Relaxed surfaces of CuTi2Te4 (Fd-3m)

Miller indices refer to the conventional cell with roughly a = 11.3 Å. A slab's termination, or an adsorbate's site, needn't be the most stable one. Unless it was free, the lattice is the bulk crystal's, which may come from another functional.

A (100) slab (4 Cu, 16 Te and 8 Ti atoms, net moment 4 μB), relaxed in r2SCAN with the first 14 atoms held:
28
Lattice="8.0364 0 0 0 8.0364 0 0 0 24.6839" pbc="T T F"
Te 0.056 0 10.191
Te 3.962 0 10.191
Ti 2.009 2.009 10.231
Ti 2.009 6.027 10.231
Te 0.056 4.018 10.27
Te 3.962 4.018 10.27
Cu 6.027 0 11.651
Te 2.009 2.065 13.033
Te 2.009 5.972 13.033
Te 6.027 2.065 13.111
Ti 0 4.018 13.072
Ti 4.018 4.018 13.072
Te 6.027 5.972 13.111
Cu 2.009 0 14.493
Te 6.027 1.857 7.162
Te 6.027 6.179 7.162
Te 2.009 1.92 7.366
Te 2.009 6.117 7.366
Ti 4.028 0 7.588
Ti 8.027 0 7.588
Cu 6.027 4.018 8.626
Cu 2.009 4.018 14.895
Ti 6.027 1.776 15.728
Ti 6.027 6.261 15.728
Te 4.265 4.018 16.044
Te 7.789 4.018 16.044
Te 4.046 0 16.169
Te 8.009 0 16.169

A (110) slab (6 Cu, 24 Te and 12 Ti atoms, net moment 6 μB), relaxed in r2SCAN:
42
Lattice="8.0364 0 0 0 11.3651 0 0 0 26.7545" pbc="T T F"
Te 2.009 5.656 7.107
Te 6.027 6.056 7.13
Ti 6.027 4.331 9.025
Ti 0.372 6.007 9.131
Ti 3.646 6.007 9.131
Te 0.011 2.851 9.2
Te 4.007 2.851 9.2
Te 0.127 8.688 9.275
Te 3.891 8.688 9.275
Cu 6.027 7.33 9.376
Cu 2.009 1.735 10.018
Ti 2.009 8.552 11.241
Te 6.027 11.258 11.248
Te 6.027 5.592 11.313
Te 2.009 5.725 11.289
Ti 6.027 2.62 11.414
Te 2.009 11.267 11.608
Te 4.074 2.752 13.377
Te 7.981 2.752 13.377
Cu 2.009 4.23 13.377
Cu 6.027 7.128 13.377
Te 0.121 8.497 13.377
Te 3.898 8.497 13.377
Ti 4.299 11.315 13.377
Ti 7.755 11.315 13.377
Te 2.009 11.267 15.146
Ti 6.027 2.62 15.341
Te 6.027 5.592 15.441
Te 2.009 5.725 15.466
Ti 2.009 8.552 15.513
Te 6.027 11.258 15.506
Cu 2.009 1.735 16.737
Cu 6.027 7.33 17.378
Te 0.127 8.688 17.48
Te 3.891 8.688 17.48
Te 0.011 2.851 17.555
Te 4.007 2.851 17.555
Ti 0.372 6.007 17.623
Ti 3.646 6.007 17.623
Ti 6.027 4.331 17.729
Te 2.009 5.656 19.647
Te 6.027 6.056 19.624

A (310) slab (12 Cu, 48 Te and 24 Ti atoms, net moment 12 μB), relaxed in r2SCAN with the first 36 atoms held:
84
Lattice="11.3651 0 0 0 17.9698 0 0 0 25.4819" pbc="T T F"
Ti 8.524 0.898 10.944
Te 11.326 0.874 10.894
Cu 9.944 5.391 10.944
Te 5.722 9.858 10.894
Ti 8.524 9.883 10.944
Cu 7.103 14.376 10.944
Te 5.722 0.923 10.994
Te 11.326 9.908 10.994
Te 2.881 3.644 11.818
Ti 5.683 3.594 11.842
Ti 0 12.579 11.842
Te 2.802 12.629 11.818
Te 8.484 3.544 11.867
Te 8.563 12.529 11.867
Cu 1.421 1.797 12.741
Ti 2.841 6.289 12.741
Te 5.643 6.265 12.691
Cu 4.262 10.782 12.741
Te 0.039 15.249 12.691
Ti 2.841 15.274 12.741
Te 0.039 6.314 12.791
Te 5.643 15.299 12.791
Ti 5.683 0 13.639
Te 8.484 0.05 13.615
Ti 0 8.985 13.639
Te 8.563 9.035 13.615
Te 2.802 8.935 13.664
Te 2.881 17.92 13.664
Te 5.722 2.671 14.488
Ti 8.524 2.695 14.538
Cu 7.103 7.188 14.538
Ti 8.524 11.68 14.538
Te 11.326 11.655 14.488
Cu 9.944 16.173 14.538
Te 11.326 2.72 14.588
Te 5.722 11.705 14.588
Te 5.094 8.322 7.262
Te 0.112 17.25 7.439
Te 2.706 2.133 7.8
Te 2.695 11.28 7.814
Te 8.675 1.644 8.164
Te 8.267 11.162 8.201
Ti 11.357 1.753 8.447
Ti 5.323 11.086 8.454
Ti 7.117 8.931 8.666
Te 0.012 4.497 8.948
Te 5.469 4.541 8.958
Te 5.486 13.705 8.999
Te 0.013 13.523 9.156
Ti 2.672 4.404 9.32
Cu 1.941 9.522 9.431
Ti 2.773 13.593 9.396
Cu 3.715 0.559 9.462
Cu 7.149 2.844 9.721
Ti 11.29 16.157 9.877
Ti 5.424 7.021 10.039
Te 2.69 7.145 10.014
Te 8.405 7.157 10.012
Te 2.78 16.247 10.085
Te 8.6 16.257 10.063
Te 2.778 5.342 15.422
Te 8.586 5.293 15.417
Te 2.696 14.435 15.464
Te 8.424 14.404 15.479
Ti 5.396 14.667 15.455
Ti 11.274 5.338 15.612
Cu 9.871 9.777 15.77
Cu 3.739 3.063 16.022
Cu 1.956 12.062 16.039
Ti 2.841 8 16.102
Ti 2.726 17.198 16.18
Te 5.552 17.163 16.383
Te 0.088 7.946 16.476
Te 5.536 7.895 16.49
Te 0.059 17.014 16.514
Ti 7.054 12.682 16.775
Ti 11.302 1.781 17.016
Te 8.66 1.705 17.072
Ti 5.308 10.495 17.052
Te 8.257 10.534 17.589
Te 2.713 1.483 17.672
Te 2.695 10.33 17.682
Te 0.059 4.254 18.039
Te 5.088 13.341 18.217

A (311) slab (6 Cu, 24 Te and 12 Ti atoms, net moment 6 μB), relaxed in r2SCAN with the first 18 atoms held:
42
Lattice="8.0364 0 0 -4.0182 13.3268 0 0 0 24.9801" pbc="T T F"
Te 0.056 1.228 10.777
Te 3.962 1.228 10.777
Te -2.009 7.942 10.8
Te 2.009 7.909 10.872
Cu 6.027 5.452 11.241
Ti 2.009 3.029 11.669
Ti 0 9.692 11.669
Ti 4.018 9.692 11.669
Cu 6.027 0.606 12.097
Te 2.009 11.442 12.538
Te -2.009 11.476 12.466
Te 0.056 4.829 12.561
Te 3.962 4.829 12.561
Ti 2.009 6.663 13.382
Te 2.009 1.885 14.227
Te 0.056 8.497 14.203
Te 3.962 8.497 14.203
Te 6.027 1.851 14.299
Te 6.11 1.177 6.972
Te 4.57 7.667 7.016
Te 2.02 0.823 7.388
Cu 1.693 12.467 8.347
Ti 4.116 2.352 8.422
Ti 0.087 2.495 8.495
Ti -2.462 9.354 8.646
Cu 3.08 6.788 8.826
Te 6.058 4.244 8.937
Te -0.157 10.802 8.913
Te 2.173 4.311 9.001
Te 3.758 11.159 9.207
Ti -2.018 12.664 9.865
Cu -1.808 12.657 14.751
Ti 3.847 3.824 14.934
Ti 2.014 10.328 14.887
Cu -2.01 7.316 15.013
Ti -0.036 3.533 15.363
Te 1.922 5.413 15.981
Te 4.199 11.672 16.059
Te 5.906 5.154 16.213
Te 0.283 12.064 16.224
Ti 6.496 0.243 16.354
Te -0.222 2.103 17.664
